Relaxed point defects in Mg2CuGaS4 (Pmn21)

Each is one defect in a periodic cell, named by the atoms that it adds and removes. Nearby atoms may have rearranged, and its site needn't be the most stable one. Unless it was free, the lattice is the bulk crystal's, which may come from another functional.

One Cu vacancy (Cu19Ga20Mg40S80, charge -1), relaxed in r2SCAN:
159
Lattice="-15.5219 0 0 -7.7609 -6.7055 12.6886 -7.7609 13.411 6.3443" pbc="T T T"
S -11.641 -1.06 2.292
S -3.883 -1.061 2.292
S -15.523 -0.985 2.32
S -7.762 -0.994 2.32
S -17.443 2.182 2.464
S -13.603 2.182 2.465
S -9.681 2.171 2.457
S -5.842 2.171 2.458
Mg -17.421 4.561 3.142
Mg -13.624 4.561 3.142
Ga -15.523 1.141 3.167
Cu -11.647 1.094 3.18
Ga -7.761 1.126 3.171
Cu -3.876 1.093 3.18
Mg -9.698 4.521 3.178
Mg -5.826 4.521 3.178
S -19.405 0.984 5.492
S -11.638 0.985 5.493
S -7.761 1.047 5.455
S -15.522 1.052 5.46
S -19.405 7.687 5.492
S -11.639 7.687 5.492
S -15.522 7.768 5.48
S -7.761 7.756 5.469
S -17.487 -2.182 5.633
S -13.557 -2.182 5.633
S -9.723 -2.177 5.635
S -5.8 -2.177 5.635
S -17.488 4.53 5.622
S -13.556 4.53 5.622
S -9.722 4.523 5.634
S -5.801 4.523 5.634
S -21.32 11.231 5.637
S -17.485 11.226 5.634
S -13.559 11.225 5.633
S -9.724 11.23 5.637
Cu -15.522 -1.096 6.346
Mg -17.471 2.189 6.342
Mg -13.573 2.189 6.341
Ga -19.4 5.57 6.345
Cu -15.523 5.608 6.345
Ga -11.645 5.57 6.345
Mg -13.572 8.881 6.35
Ga -19.398 12.28 6.348
Ga -11.646 12.28 6.348
Cu -7.761 12.323 6.349
Ga -19.405 -1.128 6.357
Ga -11.639 -1.128 6.357
Cu -7.761 -1.094 6.372
Mg -9.706 2.177 6.361
Mg -5.816 2.177 6.36
Cu -7.762 5.605 6.354
Mg -21.332 8.885 6.351
Mg -17.472 8.882 6.351
Mg -9.712 8.884 6.352
Cu -15.522 12.306 6.35
S -19.401 -1.057 8.635
S -11.644 -1.057 8.635
S -19.404 5.649 8.636
S -11.641 5.649 8.636
S -15.523 -0.99 8.661
S -7.762 -0.981 8.675
S -15.522 5.713 8.664
S -7.762 5.712 8.67
S -17.441 -4.529 8.807
S -13.604 -4.529 8.807
S -9.68 -4.521 8.807
S -5.845 -4.521 8.806
S -21.362 2.178 8.8
S -17.439 2.176 8.797
S -13.607 2.176 8.797
S -9.684 2.178 8.801
S -21.367 8.881 8.807
S -17.443 8.879 8.807
S -13.602 8.879 8.807
S -9.678 8.881 8.807
Mg -17.455 -2.182 9.537
Mg -13.59 -2.181 9.538
Cu -19.403 1.093 9.532
Ga -15.523 1.127 9.516
Cu -11.643 1.093 9.532
Mg -21.349 4.508 9.533
Mg -17.455 4.517 9.526
Mg -13.59 4.517 9.526
Mg -9.696 4.508 9.533
Ga -23.283 7.826 9.521
Cu -19.404 7.797 9.53
Ga -15.522 7.829 9.517
Cu -11.641 7.797 9.53
Mg -21.355 11.23 9.526
Mg -17.453 11.224 9.53
Mg -13.592 11.223 9.53
Mg -9.69 11.23 9.526
Mg -21.355 -2.168 9.571
Mg -9.69 -2.168 9.572
Ga -7.762 1.138 9.568
S -19.396 -5.729 11.839
S -15.521 -5.662 11.804
S -11.647 -5.73 11.839
S -7.76 -5.647 11.812
S -23.283 1.047 11.798
S -19.392 0.978 11.842
S -11.653 0.978 11.842
S -15.522 1.066 11.804
S -19.399 7.692 11.843
S -11.645 7.692 11.843
S -23.282 7.753 11.809
S -15.522 7.762 11.804
S -21.248 -2.204 11.978
S -17.443 -2.175 11.982
S -13.601 -2.175 11.983
S -9.797 -2.204 11.978
S -25.252 4.514 11.985
S -21.314 4.514 11.985
S -17.483 4.53 11.981
S -13.562 4.53 11.982
Mg -21.321 -4.499 12.69
Mg -17.469 -4.516 12.688
Mg -13.574 -4.517 12.688
Mg -9.722 -4.498 12.689
Ga -19.394 -1.159 12.678
Ga -11.65 -1.159 12.678
Cu -15.522 -1.074 12.707
Mg -25.207 2.139 12.692
Mg -21.359 2.138 12.692
Mg -17.48 2.178 12.697
Mg -13.564 2.178 12.697
Cu -23.283 5.596 12.69
Ga -19.408 5.57 12.694
Cu -15.523 5.616 12.7
Ga -11.637 5.57 12.694
Mg -25.232 8.885 12.699
Mg -21.333 8.885 12.699
Mg -17.468 8.891 12.707
Mg -13.576 8.891 12.706
S -19.388 -1.058 14.976
S -11.657 -1.058 14.976
S -23.284 -0.964 14.982
S -15.523 -0.982 15.018
S -27.165 5.651 14.981
S -23.284 5.716 15.007
S -19.403 5.651 14.981
S -15.523 5.726 15.014
S -25.198 2.178 15.157
S -21.37 2.177 15.157
S -17.438 2.182 15.153
S -13.608 2.18 15.153
Cu -27.16 1.093 15.862
Ga -23.284 1.085 15.865
Cu -19.407 1.093 15.861
Ga -15.523 1.131 15.867
Mg -25.214 4.51 15.864
Mg -21.353 4.509 15.863
Mg -17.451 4.526 15.871
Mg -13.594 4.525 15.87
Cu -27.169 7.801 15.871
Ga -23.283 7.83 15.863
Cu -19.399 7.801 15.871
Ga -15.523 7.846 15.872

Mg in place of one Ga atom (Cu20Ga19Mg41S80, charge -1), relaxed in r2SCAN:
160
Lattice="-15.5219 0 0 -7.7609 -6.7055 12.6886 -7.7609 13.411 6.3443" pbc="T T T"
S -15.522 -1.116 2.28
S -11.641 -1.064 2.294
S -3.881 -1.064 2.294
S -7.762 -0.992 2.327
S -17.551 2.233 2.425
S -13.494 2.233 2.426
S -9.669 2.171 2.466
S -5.854 2.171 2.466
Mg -15.522 1.12 3.162
Cu -11.632 1.092 3.185
Ga -7.761 1.132 3.17
Cu -3.891 1.093 3.183
Mg -17.476 4.506 3.162
Mg -13.568 4.506 3.162
Mg -9.7 4.516 3.175
Mg -5.821 4.516 3.175
S -19.401 0.988 5.499
S -11.64 0.988 5.499
S -7.76 1.054 5.461
S -19.403 7.697 5.499
S -11.639 7.697 5.499
S -15.521 7.763 5.464
S -7.76 7.759 5.464
S -17.483 -2.181 5.637
S -13.558 -2.181 5.636
S -9.724 -2.181 5.637
S -5.796 -2.18 5.637
S -15.521 1.06 5.573
S -17.487 4.535 5.633
S -13.556 4.535 5.633
S -9.726 4.529 5.633
S -5.795 4.528 5.633
S -21.302 11.224 5.612
S -17.479 11.234 5.64
S -13.565 11.234 5.64
S -9.741 11.223 5.611
Ga -19.392 -1.123 6.345
Ga -11.65 -1.123 6.345
Cu -7.761 -1.095 6.344
Mg -9.714 2.179 6.348
Mg -5.806 2.178 6.347
Ga -19.393 5.575 6.346
Cu -15.521 5.611 6.349
Ga -11.65 5.576 6.346
Cu -7.76 5.609 6.347
Cu -7.761 12.266 6.336
Cu -15.518 -1.093 6.382
Mg -17.449 2.177 6.364
Mg -13.593 2.177 6.363
Mg -21.335 8.894 6.358
Mg -17.47 8.89 6.355
Mg -13.572 8.89 6.355
Mg -9.707 8.894 6.359
Ga -19.404 12.285 6.356
Cu -15.522 12.321 6.357
Ga -11.639 12.284 6.355
S -19.398 -1.057 8.636
S -11.645 -1.057 8.637
S -19.397 5.64 8.638
S -11.646 5.641 8.638
S -15.522 -1.002 8.7
S -7.761 -0.989 8.659
S -15.522 5.719 8.667
S -7.761 5.707 8.662
S -17.44 -4.532 8.803
S -13.605 -4.532 8.803
S -9.681 -4.529 8.81
S -5.842 -4.529 8.809
S -21.366 2.174 8.805
S -17.449 2.177 8.831
S -13.596 2.177 8.83
S -9.679 2.174 8.806
S -21.351 8.848 8.808
S -9.693 8.848 8.809
S -17.442 8.878 8.81
S -13.602 8.878 8.809
Mg -21.348 -2.181 9.521
Mg -17.456 -2.189 9.537
Mg -13.587 -2.188 9.537
Mg -9.695 -2.181 9.521
Cu -19.407 1.091 9.53
Ga -15.522 1.127 9.52
Cu -11.638 1.09 9.531
Ga -7.761 1.125 9.517
Mg -21.35 4.518 9.523
Mg -17.448 4.517 9.53
Mg -13.595 4.517 9.53
Mg -9.693 4.518 9.522
Ga -23.283 7.827 9.515
Cu -19.395 7.786 9.534
Ga -15.522 7.833 9.519
Cu -11.65 7.786 9.534
Mg -21.373 11.212 9.513
Mg -17.458 11.228 9.528
Mg -13.587 11.229 9.528
Mg -9.671 11.211 9.514
S -19.398 -5.725 11.827
S -11.643 -5.725 11.827
S -7.76 -5.663 11.819
S -15.521 -5.65 11.805
S -19.405 0.991 11.842
S -15.521 1.05 11.816
S -11.637 0.991 11.842
S -23.282 1.06 11.804
S -19.399 7.69 11.845
S -11.644 7.69 11.845
S -23.282 7.756 11.807
S -15.521 7.76 11.806
S -21.322 -2.166 11.965
S -17.492 -2.183 11.99
S -13.551 -2.184 11.99
S -9.722 -2.165 11.965
S -25.246 4.524 11.976
S -21.319 4.524 11.977
S -17.481 4.532 11.984
S -13.562 4.532 11.984
Mg -21.323 -4.515 12.722
Mg -17.478 -4.531 12.707
Mg -13.563 -4.532 12.707
Mg -9.718 -4.515 12.721
Cu -23.283 -1.088 12.703
Ga -19.41 -1.127 12.702
Cu -15.522 -1.102 12.696
Ga -11.634 -1.127 12.702
Mg -25.231 2.18 12.703
Mg -21.333 2.18 12.703
Mg -17.469 2.18 12.69
Mg -13.573 2.181 12.691
Cu -23.283 5.608 12.694
Ga -19.403 5.575 12.695
Cu -15.522 5.618 12.708
Ga -11.64 5.575 12.696
Mg -25.23 8.895 12.693
Mg -21.335 8.895 12.693
Mg -17.468 8.889 12.704
Mg -13.575 8.89 12.703
S -23.283 -0.987 15.016
S -19.389 -1.017 14.983
S -15.522 -0.99 15.012
S -11.655 -1.017 14.983
S -27.158 5.647 14.978
S -19.408 5.647 14.978
S -23.283 5.715 15.009
S -15.522 5.728 15.014
S -17.433 2.182 15.142
S -13.612 2.181 15.142
S -25.199 2.183 15.155
S -21.367 2.182 15.155
Cu -27.168 1.117 15.877
Ga -23.283 1.119 15.863
Cu -19.398 1.116 15.877
Ga -15.522 1.125 15.865
Mg -25.212 4.523 15.88
Mg -21.354 4.522 15.88
Mg -17.453 4.523 15.862
Mg -13.591 4.523 15.862
Cu -27.162 7.797 15.867
Ga -23.283 7.832 15.864
Cu -19.405 7.797 15.867
Ga -15.522 7.839 15.891
